Relaxed crystal structures

BaCa2V2O8 (R-3), relaxed in r2SCAN:
{"group": "R-3", "cell": {"a": 5.562, "c": 19.839}, "sites": [["Ba", "3a", 0, 0, 0], ["Ca", "6c", 0, 0, 0.1989], ["V", "6c", 0, 0, 0.4115], ["O", "6c", 0, 0, 0.3264], ["O", "18f", 0.0096, 0.419, 0.2269]]}
